Relaxed point defects in Nb5B6 (Cmmm)

Each is one defect in a periodic cell, named by the atoms that it adds and removes. Nearby atoms may have rearranged, and its site needn't be the most stable one. Unless it was free, the lattice is the bulk crystal's, which may come from another functional.

Cd in place of one Nb atom (B54CdNb44), relaxed in r2SCAN:
99
Lattice="9.4618 0 0 0 0 -9.9161 -4.7309 11.4011 0" pbc="T T T"
Nb 3.152 0.002 -9.915
Nb 6.309 0.002 -9.915
Nb 4.731 2.601 -9.91
B 4.731 5.186 -9.915
Nb 4.731 11.385 -9.913
B 1.575 0.893 -8.263
B 4.731 0.905 -8.263
B 7.887 0.893 -8.263
B 0 1.761 -8.263
B 3.15 1.862 -8.263
B 6.312 1.862 -8.263
Cd 0 4.361 -8.263
Nb 3.127 4.434 -8.263
Nb 6.335 4.434 -8.263
Nb -1.566 6.959 -8.263
Nb 1.566 6.959 -8.263
Nb 4.731 6.959 -8.263
B -1.573 9.533 -8.263
B 1.573 9.533 -8.263
B 4.731 9.527 -8.263
B -3.15 10.488 -8.263
B 0 10.496 -8.263
B 3.15 10.488 -8.263
Nb 3.152 0.002 -6.612
Nb 6.309 0.002 -6.612
Nb 1.582 2.584 -6.596
Nb 4.731 2.601 -6.617
Nb 7.88 2.584 -6.596
B -1.605 5.225 -6.563
B 1.605 5.225 -6.563
B 4.731 5.186 -6.612
B 3.159 6.219 -6.603
B 6.303 6.219 -6.603
B 0 6.261 -6.583
Nb -3.149 8.793 -6.611
Nb 0 8.807 -6.601
Nb 3.149 8.793 -6.611
Nb 4.731 11.385 -6.614
B 1.577 0.904 -4.961
B 4.731 0.909 -4.96
B 7.885 0.904 -4.961
B 3.154 1.865 -4.963
B 6.308 1.865 -4.963
Nb 3.158 4.436 -4.952
Nb 6.304 4.436 -4.952
Nb -1.575 6.978 -4.95
Nb 1.575 6.978 -4.95
Nb 4.731 6.974 -4.952
B -1.577 9.543 -4.958
B 1.577 9.543 -4.958
B 4.731 9.533 -4.964
B -3.152 10.497 -4.957
B 0 10.504 -4.96
B 3.152 10.497 -4.957
B 0 1.862 -4.947
Nb 0 4.423 -4.929
Nb 3.157 0.006 -3.305
Nb 6.305 0.006 -3.305
Nb 1.581 2.598 -3.305
Nb 4.731 2.611 -3.305
Nb 7.881 2.598 -3.305
B -1.58 5.188 -3.305
B 1.58 5.188 -3.305
B 4.731 5.188 -3.305
B 0 6.22 -3.305
B 3.159 6.213 -3.305
B 6.303 6.213 -3.305
Nb -3.155 8.802 -3.305
Nb 0 8.808 -3.305
Nb 3.155 8.802 -3.305
Nb 4.731 11.393 -3.305
B 4.731 0.909 -1.651
B 0 1.862 -1.664
Nb 0 4.423 -1.682
Nb 3.158 4.436 -1.659
Nb 6.304 4.436 -1.659
Nb -1.575 6.978 -1.661
Nb 1.575 6.978 -1.661
Nb 4.731 6.974 -1.659
B -1.577 9.543 -1.652
B 1.577 9.543 -1.652
B -3.152 10.497 -1.654
B 0 10.504 -1.651
B 3.152 10.497 -1.654
B 1.577 0.904 -1.65
B 7.885 0.904 -1.65
B 3.154 1.865 -1.648
B 6.308 1.865 -1.648
B 4.731 9.533 -1.647
Nb 1.582 2.584 -0.015
Nb 7.88 2.584 -0.015
B -1.605 5.225 -0.048
B 1.605 5.225 -0.048
B 3.159 6.219 -0.008
B 6.303 6.219 -0.008
B 0 6.261 -0.028
Nb -3.149 8.793 0
Nb 0 8.807 -0.01
Nb 3.149 8.793 0
